Relaxed crystal structures

Tl2MnI4 (Cmmm), relaxed in r2SCAN+U:
{"group": "Cmmm", "cell": {"a": 10.643, "b": 13.754, "c": 4.41}, "sites": [["Tl", "4e", 0.25, 0.25, 0], ["Mn", "2c", 0.5, 0, 0.5], ["I", "4g", 0.3096, 0, 0], ["I", "4j", 0, 0.2861, 0.5]]}

MnI2 (Fd-3m), relaxed in r2SCAN+U:
{"group": "Fd-3m", "origin": 2, "cell": {"a": 11.919}, "sites": [["Mn", "16d", 0.5, 0.5, 0.5], ["I", "32e", 0.2537, 0.2537, 0.2537]]}

Tl2MnI6 (P4/mnc), relaxed in r2SCAN+U:
{"group": "P4/mnc", "cell": {"a": 7.539, "c": 12.04}, "sites": [["Tl", "4d", 0, 0.5, 0.25], ["Mn", "2a", 0, 0, 0], ["I", "4e", 0, 0, 0.231], ["I", "8h", 0.1973, 0.3097, 0]]}

Tl3MnI5 (I4/mcm), relaxed in r2SCAN+U:
{"group": "I4/mcm", "cell": {"a": 9.12, "c": 16.989}, "sites": [["Tl", "4a", 0, 0, 0.25], ["Tl", "8h", 0.6473, 0.1473, 0], ["Mn", "4b", 0, 0.5, 0.25], ["I", "4c", 0, 0, 0], ["I", "16l", 0.1633, 0.6633, 0.1493]]}
